Relaxed structures from a DFT study of an O vacancy near the interface of amorphous Al2O3 on amorphous InGaZn4O7

They can include metastable forms and reference structures, such as a clean host or a free molecule. Learned potentials proposed many of the starting structures, and made any amorphous part.

A periodic cell (Al52Ga11In11O154Zn44), relaxed in r2SCAN:
272
Lattice="11 0 0 0 11 0 0 0 25.5228" pbc="T T T"
Zn 2.455 6.812 0.134
O 8.661 7.784 0.102
Al 3.745 1.323 0.183
O 5.795 4.13 0.207
Zn 3.803 4.401 0.217
O 2.371 0.251 0.341
Zn 5.144 8.634 0.338
Ga 6.776 0.538 0.441
Al 10.735 4.65 0.376
Zn 10.621 7.974 0.463
O 7.145 9.775 0.567
In 7.567 5.786 0.652
O 3.269 8.718 0.759
Zn 8.765 2.263 1.319
O 6.047 7.238 1.378
O 3.067 5.639 1.482
O 10.552 1.522 1.727
O 4.161 1.904 1.794
O 7.018 1.333 2.075
O 7.927 3.895 2.061
O 0.863 7.671 2.122
In 7.811 8.446 2.094
O 10.889 4.558 2.174
In 5.902 3.191 2.315
Zn 4.544 6.563 2.402
O 8.583 6.54 2.493
Zn 1.401 5.795 2.553
Zn 2.434 8.875 2.58
Zn 10.78 10.905 2.741
O 9.603 9.354 2.94
Ga 3.116 0.943 3.031
Zn 0.387 2.791 3.068
O 1.744 10.644 3.104
O 4.983 4.885 3.289
In 9.024 4.821 3.616
Zn 10.585 7.748 3.614
O 3.848 7.922 3.64
O 7.011 9.575 3.633
Zn 6.378 0.609 3.813
O 2.217 2.433 3.756
O 4.462 10.99 3.842
O 5.627 2.509 4.369
O 2.017 5.481 4.425
Zn 5.337 8.953 4.447
In 3.494 3.861 4.57
Ga 8.708 10.02 4.584
O 10.277 3.346 4.679
O 10.337 0.168 4.756
Zn 5.808 5.752 4.829
O 0.994 8.391 4.936
O 10.014 6.314 4.98
Zn 2.672 7.304 5.097
Zn 1.118 10.353 5.095
O 7.636 5.026 5.271
O 7.721 0.422 5.354
O 6.396 7.386 5.579
Zn 4.322 0.49 5.718
In 0.439 4.822 5.711
O 8.984 8.631 5.774
Zn 9.478 1.587 5.874
Ga 8.179 6.862 5.896
O 4.673 4.655 6.051
O 2.461 0.209 6.216
In 6.503 3.242 6.161
O 5.114 9.747 6.208
O 1.847 3.56 6.665
In 10.791 7.964 6.652
O 3.299 7.714 6.868
Zn 6.691 10.787 6.901
O 5.426 1.449 7.047
Zn 1.528 1.64 7
O 8.231 2.461 7.122
Zn 5.38 8.145 7.254
O 0.598 6.138 7.422
Zn 2.806 9.573 7.441
O 10.722 1.47 7.587
O 0.811 9.416 7.644
O 8.773 6.891 7.725
Zn 4.674 5.101 7.94
O 6.25 4.027 8.182
Zn 2.355 6.785 8.242
O 6.773 9.599 8.43
Zn 4.218 1.169 8.549
Zn 9.693 2.858 8.519
Ga 1.965 3.814 8.519
O 5.582 6.737 8.542
Zn 0.04 10.85 8.649
Zn 6.96 2.313 8.747
Zn 7.281 5.619 8.841
O 2.561 2.106 8.92
Zn 10.239 5.705 8.91
O 3.851 10.284 8.944
O 3.122 5.096 9.117
In 8.363 8.487 9.164
O 8.777 4.469 9.325
O 0.388 3.989 9.422
O 9.505 10.139 9.707
O 5.651 1.388 9.924
O 2.384 7.682 9.898
O 8.53 2.027 10.028
Zn 5.674 10.213 10.054
O 10.395 7.129 10.23
O 1.143 10.973 10.28
O 7.494 7.066 10.419
Zn 5.483 7.291 10.393
In 2.814 9.601 10.698
Ga 8.526 0.373 10.81
In 2.103 1.699 11.001
Ga 1.035 7.249 11.036
Ga 8.372 3.667 11.061
Zn 3.413 5.122 11.181
O 6.542 3.903 11.3
O 4.736 8.848 11.277
O 7.139 10.361 11.334
Ga 5.351 2.467 11.362
Zn 0.366 4.381 11.374
Zn 10.76 9.995 11.415
O 3.658 3.197 11.576
Zn 8.944 6.915 11.722
O 9.56 4.913 11.831
O 3.404 0.294 11.869
O 4.862 6.156 11.932
O 1.649 5.761 12.044
O 1.135 8.788 12.036
O 9.725 0.41 12.196
O 0.673 2.655 12.206
Zn 6.398 5.31 12.706
O 9.329 8.608 12.655
O 8.356 2.6 12.786
Zn 4.637 7.842 12.998
Zn 7.686 9.569 12.995
O 5.536 1.624 13.11
Ga 10.094 1.98 13.144
Al 4.043 0.496 13.467
O 7.921 6.192 13.579
Zn 10.957 8.515 13.666
Zn 9.591 5.238 13.78
O 2.937 7.511 13.933
Ga 7.007 2.465 14.013
Zn 4.197 3.264 13.962
Al 1.917 6.052 14.011
O 6.269 8.305 14.131
Zn 1.497 2.62 14.161
O 2.608 4.399 14.225
O 0.129 6.594 14.211
O 6.072 4.102 14.274
O 0.107 1.197 14.434
O 3.132 1.631 14.361
O 10.285 3.614 14.417
O 4.146 9.951 14.423
O 7.124 10.649 14.551
O 1.151 9.544 14.842
Al 7.516 7.272 14.926
Al 2.772 8.857 15.063
Al 5.755 9.749 15.254
Al 0.271 10.908 15.528
O 7.703 1.917 15.635
O 9.03 7.697 15.78
Al 8.065 0.214 15.893
O 9.593 10.352 15.902
Al 5.778 4.801 16.001
O 4.244 5.726 15.992
O 1.717 5.975 15.986
O 4.503 3.276 16.102
Al 10.559 3.636 16.127
Al 2.854 4.446 16.108
Al 0.07 6.65 16.055
O 1.33 3.197 16.229
O 6.731 6.41 16.235
O 5.277 0.207 16.574
O 10.003 5.312 16.583
O 3.023 8.351 16.729
O 6.493 9.024 16.724
O 7.293 4.159 16.902
Al 9.63 8.886 16.9
O 0.793 0.417 17.055
Al 4.731 1.834 17.067
O 0.216 8.115 17.109
O 9.631 2.711 17.315
Al 1.513 1.889 17.445
Al 7.757 2.489 17.391
Al 3.409 6.531 17.399
Al 8.412 5.388 17.494
O 7.716 0.357 17.699
Al 6.357 7.52 17.787
O 3.197 1.6 17.934
O 2.996 4.691 17.888
Al 6.031 10.362 18.004
Al 1.728 8.618 18.13
O 6.064 2.406 18.184
O 4.963 6.583 18.436
O 9.205 9.392 18.546
O 7.712 6.634 18.567
O 2.344 7.085 18.724
O 0.959 2.861 18.817
O 2.314 10.12 18.879
O 9.099 4.585 19.032
O 5.863 8.89 19.024
Al 10.123 3.119 19.1
Al 8.854 0.101 19.175
Al 3.314 0.463 19.32
Al 2.389 3.942 19.306
O 5.078 0.247 19.376
O 8.807 1.896 19.548
Al 5.679 3.144 19.733
O 0.651 8.662 19.771
Al 9.953 8.526 19.895
O 3.862 3.119 20.095
O 6.463 4.716 20.053
Al 8.203 5.649 20.136
Al 5.25 5.987 20.083
O 10.484 0.225 20.166
O 1.318 5.074 20.194
Al 2.28 6.696 20.418
O 9.434 6.966 20.372
Al 1.081 10.312 20.388
Al 4.976 8.692 20.541
O 7.665 10.71 20.514
O 2.33 0.621 20.805
O 3.729 5.632 20.827
O 10.533 3.087 20.945
Al 6.071 0.422 20.954
O 3.282 8.314 20.971
Al 9.699 1.558 21.2
O 5.871 2.157 21.164
O 5.895 7.253 21.157
O 9.552 9.152 21.512
Al 0.717 4.193 21.577
O 5.26 9.99 21.67
Al 4.154 2.713 21.9
O 8.423 5.631 22.016
Al 9.113 7.343 22.097
O 1.855 6.625 22.175
Al 8.122 10.021 22.156
O 2.306 3.593 22.259
O 1.004 10.038 22.261
Al 2.319 0.371 22.609
O 4.004 1.145 22.731
Al 3.422 5.403 22.657
Al 2.934 8.156 22.746
O 7.67 8.21 22.798
O 6.86 0.316 22.882
O 4.789 4.135 22.862
O 10.845 4.866 22.976
Al 6.008 7.348 23.036
O 4.242 6.979 23.219
Al 9.022 4.616 23.325
O 10.441 7.577 23.256
Al 10.677 9.409 23.327
Al 8.055 1.637 23.363
O 7.631 3.412 23.35
Al 5.05 10.626 23.395
O 3.263 9.899 23.539
O 1.31 1.477 23.575
Al 0.784 6.41 23.645
O 9.009 10.058 23.776
Al 1.855 3.201 24.025
Al 6.174 4.31 23.951
O 6.655 6.006 24.074
O 5.858 8.933 24.098
O 2.442 5.147 24.197
O 1.896 7.938 24.206
Al 7.802 8.96 24.582
O 3.316 2.779 24.913
O 0.351 9.698 25.05
O 5.144 0.43 25.085
O 8.122 1.482 25.134
O 9.133 4.77 25.113
Al 2.189 9.606 25.091
O 0.58 3.272 25.275
O 0.398 6.211 25.424
Zn 0.62 1.213 25.474

A periodic cell (Al52Ga11In11O154Zn44), relaxed in r2SCAN:
272
Lattice="11 0 0 0 11 0 0 0 25.5228" pbc="T T T"
Zn 3.515 4.409 0.013
O 5.514 4.007 0.103
O 8.567 7.776 0.081
Zn 0.549 1.308 0.209
Al 10.684 4.544 0.297
Zn 2.172 7.028 0.436
Zn 5.057 8.562 0.369
Zn 10.503 7.906 0.461
Ga 6.561 0.486 0.633
O 7.039 9.756 0.598
In 7.556 5.795 0.687
O 3.2 8.909 0.731
O 2.977 5.613 1.394
O 5.996 7.197 1.399
Zn 8.607 2.294 1.499
O 3.938 1.865 1.568
O 10.402 1.53 1.776
O 7.718 3.976 2.045
O 0.88 7.609 2.044
O 10.871 4.438 2.072
O 6.839 1.395 2.167
In 7.742 8.432 2.15
In 5.66 3.235 2.297
Zn 4.437 6.521 2.394
O 8.668 6.561 2.46
Zn 1.348 5.655 2.593
Zn 2.365 8.95 2.643
O 1.692 10.758 2.623
Zn 10.761 10.887 2.828
Ga 3.043 0.983 2.976
O 9.544 9.345 2.954
Zn 0.324 2.761 3.148
O 4.839 4.896 3.339
In 8.927 4.817 3.634
Zn 10.546 7.714 3.55
O 3.779 7.941 3.592
O 6.946 9.606 3.646
O 2.168 2.447 3.744
O 4.381 0.004 3.767
Zn 6.305 0.645 3.902
O 5.448 2.517 4.402
Zn 5.238 8.995 4.438
O 1.938 5.483 4.454
Ga 8.65 10.022 4.612
O 10.178 3.347 4.678
In 3.401 3.843 4.731
O 10.294 0.172 4.779
Zn 5.725 5.787 4.846
O 0.957 8.439 4.831
O 9.953 6.343 4.99
Zn 2.611 7.309 5.079
O 7.557 5.048 5.268
O 7.68 0.453 5.361
Zn 0.919 10.333 5.463
Zn 4.302 0.629 5.641
O 6.358 7.434 5.552
In 0.361 4.809 5.763
O 8.929 8.672 5.841
Zn 9.443 1.632 5.878
Ga 8.133 6.884 5.904
O 4.675 4.69 6.118
O 2.469 0.288 6.165
In 6.463 3.278 6.193
O 5.013 9.811 6.203
In 10.771 7.934 6.605
O 1.903 3.598 6.662
O 3.303 7.731 6.83
Zn 6.63 10.832 6.907
O 5.415 1.492 7.041
Zn 1.556 1.689 7.032
O 8.222 2.495 7.146
Zn 5.396 8.17 7.228
Zn 2.973 9.643 7.333
O 0.614 6.175 7.445
O 0.814 9.532 7.418
O 10.738 1.487 7.581
O 8.748 6.864 7.728
Zn 4.712 5.151 7.993
O 6.272 4.051 8.248
Zn 2.382 6.822 8.231
O 6.753 9.623 8.41
Zn 9.737 2.888 8.517
Ga 2.019 3.862 8.529
O 5.635 6.786 8.544
Zn 4.262 1.213 8.568
Zn 0.083 10.851 8.631
Zn 7.027 2.348 8.782
Zn 7.34 5.627 8.844
O 2.608 2.151 8.948
Zn 10.291 5.72 8.937
O 3.885 10.327 8.937
In 8.348 8.501 9.101
O 3.158 5.139 9.169
O 0.445 4.005 9.442
O 8.835 4.478 9.367
O 9.55 10.111 9.683
O 5.715 1.407 9.939
O 2.415 7.721 9.884
O 8.611 2.035 10.075
Zn 5.711 10.237 10.062
O 10.492 7.114 10.278
O 1.173 10.965 10.27
O 7.565 7.09 10.434
Zn 5.558 7.301 10.398
In 2.866 9.622 10.678
Ga 8.59 0.353 10.786
In 2.147 1.707 10.994
Ga 8.473 3.676 11.1
Ga 1.132 7.241 11.075
Zn 3.507 5.128 11.195
O 4.784 8.854 11.263
O 7.198 10.357 11.333
Ga 5.445 2.473 11.391
O 6.654 3.885 11.38
Zn 0.443 4.4 11.383
Zn 10.8 9.922 11.377
O 3.76 3.217 11.663
Zn 9.028 6.924 11.714
O 3.481 0.33 11.83
O 9.644 4.927 11.878
O 4.974 6.143 11.95
O 1.742 5.757 12.099
O 1.219 8.793 12.067
O 9.775 0.348 12.197
O 0.721 2.653 12.2
O 9.422 8.596 12.686
Zn 6.512 5.313 12.755
O 8.506 2.64 12.905
Zn 4.747 7.839 12.968
Zn 7.785 9.574 12.985
O 5.646 1.61 13.141
Ga 10.195 1.9 13.103
Al 4.112 0.554 13.428
O 8.031 6.194 13.645
Zn 0.046 8.552 13.702
Zn 9.694 5.238 13.821
Zn 4.251 3.3 13.915
O 3.04 7.511 13.911
Al 2.019 6.063 14.038
Ga 7.116 2.431 14.081
O 6.349 8.289 14.123
Zn 1.526 2.709 14.191
O 3.169 1.673 14.317
O 6.171 4.066 14.313
O 2.669 4.411 14.324
O 0.266 6.653 14.312
O 4.25 9.993 14.323
O 0.175 1.264 14.473
O 10.58 3.752 14.52
O 7.243 10.619 14.579
O 1.264 9.632 14.835
Al 2.884 8.933 14.923
Al 7.601 7.298 14.966
Al 5.818 9.745 15.214
Al 0.4 10.991 15.57
O 7.831 1.891 15.735
Al 8.168 0.181 15.928
O 9.048 7.809 15.873
O 9.741 10.412 15.948
Al 5.885 4.735 16.024
O 4.369 5.679 16.029
O 4.567 3.241 16.116
O 1.878 6.018 16.115
Al 0.22 6.678 16.13
Al 10.733 3.766 16.239
Al 2.983 4.382 16.206
O 6.901 6.332 16.275
O 5.351 0.162 16.53
O 1.461 3.263 16.461
O 3.217 8.469 16.579
O 10.079 5.42 16.687
O 6.411 8.925 16.684
Al 4.804 1.773 17.023
O 7.367 4.104 16.983
Al 9.749 8.964 16.956
O 0.924 0.482 17.107
O 0.352 8.207 17.089
O 9.873 2.807 17.408
Al 3.465 6.483 17.368
Al 7.855 2.446 17.508
Al 8.403 5.458 17.474
Al 1.62 1.94 17.631
O 7.772 0.093 17.701
Al 6.387 7.51 17.783
Al 1.962 8.699 17.809
O 3.312 1.484 17.907
Al 6.112 10.291 17.946
O 3.127 4.677 18.008
O 6.098 2.305 18.165
O 4.986 6.624 18.415
O 7.724 6.684 18.605
O 2.434 7.228 18.596
O 9.459 9.432 18.655
O 2.3 10.023 18.907
O 5.986 8.876 19.048
O 9.005 4.64 19.093
O 8.563 1.914 19.203
Al 9.841 3.13 19.198
Al 8.996 0.156 19.27
Al 3.36 0.377 19.268
O 1.363 2.641 19.273
O 5.108 0.155 19.384
Al 2.581 4.176 19.601
Al 5.771 3.083 19.688
O 1.1 5.323 19.939
O 6.406 4.704 20.026
Al 5.152 5.94 20.02
Al 10.018 8.444 19.982
O 10.79 0.323 20.115
Al 8.074 5.702 20.146
O 0.734 8.386 20.088
O 4.008 3.059 20.161
Al 1.996 6.963 20.269
Al 1.2 10.08 20.433
O 9.39 6.935 20.454
Al 5.018 8.649 20.503
O 3.545 5.581 20.605
O 7.807 10.747 20.579
O 2.334 0.552 20.776
Al 0.767 1.736 20.829
Al 6.159 0.345 20.87
O 10.511 3.083 20.866
O 3.301 8.365 20.942
O 6.035 2.084 21.146
O 5.851 7.162 21.123
Al 0.452 4.526 21.339
O 9.617 9.172 21.559
O 5.408 9.916 21.657
Al 4.414 2.596 21.857
O 2.067 3.871 21.891
O 8.267 5.626 22.035
O 1.789 6.668 22.081
Al 9.073 7.29 22.161
Al 8.135 9.963 22.164
O 1.047 9.997 22.34
Al 3.244 5.354 22.46
Al 2.339 0.321 22.701
O 4.036 1.076 22.678
O 1.153 1.7 22.684
Al 2.941 8.073 22.707
O 4.704 4.114 22.758
O 7.636 8.212 22.77
O 6.889 0.304 22.894
O 10.682 4.919 22.883
Al 5.966 7.291 23.005
O 4.207 6.848 23.096
O 7.49 3.392 23.342
Al 8.902 4.629 23.327
O 10.414 7.541 23.282
Al 10.636 9.36 23.327
O 3.324 9.781 23.438
Al 5.052 10.498 23.366
Al 7.525 1.699 23.697
Al 1.633 3.264 23.653
Al 0.804 6.38 23.652
O 8.973 10.073 23.781
Al 5.996 4.361 23.961
O 2.232 5.085 23.997
O 6.604 5.992 24.093
O 5.817 8.868 24.105
O 1.936 7.847 24.207
O 3.083 2.783 24.586
Al 7.732 8.98 24.606
O 2.17 0.389 25.048
O 5.093 0.459 24.991
O 0.405 3.137 24.995
O 0.29 9.559 25.045
Al 2.112 9.555 24.96
O 9.049 4.702 25.092
O 7.931 1.465 25.314
Al 3.623 1.386 25.429
O 0.312 6.134 25.389

A periodic cell (Al52Ga11In11O154Zn44, charge +2), relaxed in HSE06:
272
Lattice="11 0 0 0 11 0 0 0 25.5228" pbc="T T T"
Zn 0.66 1.356 0.125
Zn 2.975 4.424 0.102
O 8.573 7.71 0.08
Al 10.658 4.595 0.291
Zn 10.518 7.92 0.417
Zn 5.077 8.609 0.405
Zn 2.167 7.139 0.461
Ga 6.657 0.414 0.639
In 7.613 5.824 0.601
O 7.069 9.666 0.625
O 3.199 8.918 0.727
O 4.201 2.049 1.372
Zn 8.66 2.251 1.373
O 2.949 5.679 1.432
O 6.009 7.148 1.394
O 10.488 1.575 1.747
O 7.67 3.959 1.946
O 10.83 4.495 2.078
O 0.902 7.654 2.103
In 7.776 8.39 2.135
O 6.976 1.304 2.196
Zn 4.476 6.491 2.4
O 8.643 6.521 2.446
In 5.774 3.095 2.476
O 1.776 10.866 2.513
Zn 1.293 5.742 2.602
Zn 2.451 9.048 2.604
Ga 3.169 1.099 2.698
Zn 10.824 10.905 2.756
O 9.57 9.367 2.909
Zn 0.368 2.79 3.094
O 4.863 4.834 3.323
O 2.287 2.549 3.542
In 8.952 4.812 3.584
Zn 10.572 7.779 3.597
O 3.802 7.936 3.584
O 6.976 9.534 3.64
O 4.389 0.132 3.664
Zn 6.348 0.547 3.906
O 5.626 2.467 4.45
O 1.938 5.505 4.448
Zn 5.339 8.844 4.462
O 10.235 3.39 4.628
Ga 8.687 10.001 4.562
O 10.312 0.175 4.729
In 3.359 3.893 4.693
Zn 5.765 5.677 4.864
O 0.942 8.432 4.901
O 9.982 6.296 4.956
Zn 2.614 7.365 5.072
O 7.606 5.01 5.24
O 7.718 0.371 5.384
Zn 0.87 10.32 5.507
Zn 4.237 0.519 5.579
O 6.353 7.347 5.571
In 0.366 4.826 5.728
O 8.974 8.591 5.702
Zn 9.424 1.526 5.943
Ga 8.143 6.848 5.884
O 4.645 4.613 6.095
O 5.038 9.767 6.129
O 2.429 0.248 6.197
In 6.462 3.195 6.239
O 1.832 3.584 6.635
In 10.729 7.896 6.648
O 3.273 7.739 6.845
Zn 6.586 10.812 6.906
O 5.345 1.433 6.992
Zn 1.562 1.661 7.094
O 8.21 2.443 7.169
Zn 5.377 8.176 7.263
O 0.579 6.132 7.419
O 0.73 9.508 7.438
Zn 2.875 9.615 7.405
O 10.723 1.457 7.584
O 8.787 6.936 7.701
Zn 4.705 5.128 7.981
O 6.267 4.039 8.21
Zn 2.358 6.803 8.237
O 6.719 9.583 8.401
Ga 1.988 3.852 8.518
O 5.626 6.755 8.546
Zn 4.257 1.193 8.575
Zn 9.737 2.847 8.571
Zn 0.052 10.833 8.679
O 2.573 2.136 8.903
Zn 7.036 2.388 8.856
Zn 7.319 5.62 8.883
O 3.854 10.31 8.938
Zn 10.268 5.706 8.985
O 3.129 5.133 9.112
In 8.311 8.515 9.156
O 0.415 3.995 9.423
O 8.803 4.46 9.366
O 9.511 10.114 9.689
O 5.705 1.41 9.939
O 2.352 7.75 9.853
O 8.601 2.035 10.107
Zn 5.688 10.234 10.094
O 10.475 7.111 10.284
O 1.171 10.969 10.279
O 7.558 7.074 10.422
Zn 5.538 7.271 10.415
In 2.851 9.613 10.702
Ga 8.578 0.353 10.826
In 2.148 1.698 11.002
Ga 8.453 3.671 11.146
Ga 1.114 7.248 11.083
Zn 3.482 5.112 11.25
O 4.761 8.833 11.253
O 7.202 10.324 11.329
Ga 5.411 2.473 11.404
O 6.63 3.883 11.375
Zn 0.429 4.392 11.408
Zn 10.789 9.939 11.424
O 3.711 3.19 11.526
Zn 9.009 6.932 11.745
O 3.494 0.323 11.815
O 9.626 4.925 11.883
O 4.964 6.137 11.962
O 1.726 5.76 12.077
O 1.214 8.798 12.062
O 9.775 0.379 12.202
O 0.712 2.643 12.181
O 9.421 8.622 12.671
Zn 6.491 5.297 12.798
O 8.488 2.636 12.918
Zn 4.741 7.844 12.997
Zn 7.767 9.575 13.026
O 5.633 1.632 13.139
Ga 10.192 1.924 13.134
Al 4.112 0.552 13.422
O 8.023 6.216 13.651
Zn 0.036 8.547 13.72
Zn 9.693 5.255 13.847
O 3.024 7.53 13.92
Ga 7.114 2.421 14.116
Zn 4.277 3.273 14.071
Al 2.018 6.079 14.108
O 6.353 8.306 14.139
Zn 1.521 2.713 14.218
O 3.161 1.677 14.278
O 6.172 4.06 14.35
O 2.676 4.417 14.325
O 0.249 6.654 14.316
O 4.246 10.004 14.33
O 0.179 1.259 14.475
O 10.559 3.738 14.52
O 7.227 10.638 14.603
O 1.244 9.64 14.828
Al 2.865 8.954 14.938
Al 7.6 7.311 14.996
Al 5.804 9.762 15.251
Al 0.38 10.99 15.581
O 7.811 1.89 15.768
O 9.059 7.822 15.891
Al 8.138 0.179 15.977
O 4.359 5.686 16.034
O 9.72 10.426 15.975
Al 5.885 4.754 16.066
O 1.859 6.037 16.092
Al 0.195 6.707 16.145
O 4.562 3.24 16.159
Al 10.727 3.773 16.243
Al 2.964 4.404 16.224
O 6.899 6.34 16.291
O 1.456 3.261 16.458
O 5.358 0.17 16.561
O 3.202 8.51 16.589
O 10.07 5.426 16.68
O 6.409 8.931 16.707
O 7.359 4.115 17.005
Al 9.742 8.983 16.993
O 0.942 0.472 17.101
Al 4.815 1.775 17.083
O 0.348 8.233 17.105
O 9.861 2.829 17.411
Al 3.465 6.508 17.381
Al 7.855 2.463 17.539
Al 8.406 5.454 17.503
Al 1.623 1.932 17.636
O 7.763 0.086 17.744
Al 6.392 7.519 17.81
Al 1.957 8.758 17.833
O 3.311 1.479 17.928
O 3.1 4.717 17.994
Al 6.109 10.294 17.986
O 6.106 2.318 18.211
O 4.992 6.623 18.419
O 7.721 6.68 18.623
O 2.427 7.27 18.586
O 9.463 9.448 18.696
O 2.297 10.063 18.967
O 9.006 4.652 19.11
O 5.995 8.872 19.078
O 8.58 1.918 19.213
Al 9.849 3.141 19.199
Al 8.997 0.166 19.319
Al 3.364 0.409 19.323
O 1.347 2.651 19.262
O 5.114 0.155 19.415
Al 2.57 4.199 19.575
Al 5.753 3.073 19.74
O 1.105 5.353 19.91
Al 5.156 5.935 20.022
Al 10.033 8.473 20.028
O 3.972 3.057 20.11
O 6.406 4.692 20.066
O 0.746 8.422 20.14
O 10.809 0.332 20.16
Al 8.08 5.716 20.166
Al 2.014 6.992 20.258
O 9.388 6.957 20.477
Al 5.035 8.638 20.533
Al 1.23 10.113 20.509
O 3.528 5.611 20.561
O 7.813 10.786 20.648
Al 0.764 1.756 20.841
Al 6.152 0.34 20.921
O 2.378 0.609 20.864
O 10.521 3.119 20.853
O 3.318 8.361 20.939
O 5.863 7.136 21.149
O 5.907 2.058 21.213
Al 0.477 4.547 21.292
O 9.599 9.179 21.611
O 5.39 9.917 21.687
Al 4.248 2.598 21.829
O 2.097 3.868 21.846
O 8.283 5.647 22.084
O 1.792 6.681 22.062
Al 9.074 7.31 22.181
Al 8.14 10.019 22.239
Al 3.237 5.382 22.41
O 1.044 10.035 22.411
O 4.655 4.168 22.581
O 1.076 1.773 22.69
Al 2.964 8.08 22.698
O 7.628 8.157 22.827
Al 2.265 0.393 22.906
O 10.762 4.873 22.878
O 6.844 0.273 22.987
O 3.961 1.218 22.955
Al 5.959 7.196 23.041
O 7.712 3.329 23.122
O 4.198 6.833 23.087
Al 9.009 4.547 23.252
O 10.423 7.527 23.299
Al 10.637 9.352 23.358
O 3.376 9.744 23.438
Al 5.109 10.366 23.432
Al 1.531 3.329 23.587
Al 6.108 4.158 23.557
Al 0.828 6.411 23.638
Al 7.197 1.802 23.84
O 8.978 10.005 23.844
O 2.178 5.125 23.942
O 5.835 8.745 24.146
O 6.45 5.763 24.183
O 1.949 7.855 24.195
O 5.743 2.694 24.528
O 2.955 2.888 24.636
Al 7.737 8.916 24.6
O 2.114 0.399 24.825
Al 2.135 9.59 24.915
Al 4.195 1.732 24.972
O 0.413 3.212 25.037
O 9.059 4.708 25.044
O 5.119 0.194 25.106
O 0.303 9.515 25.089
O 8.014 1.36 25.292
O 0.343 6.159 25.413
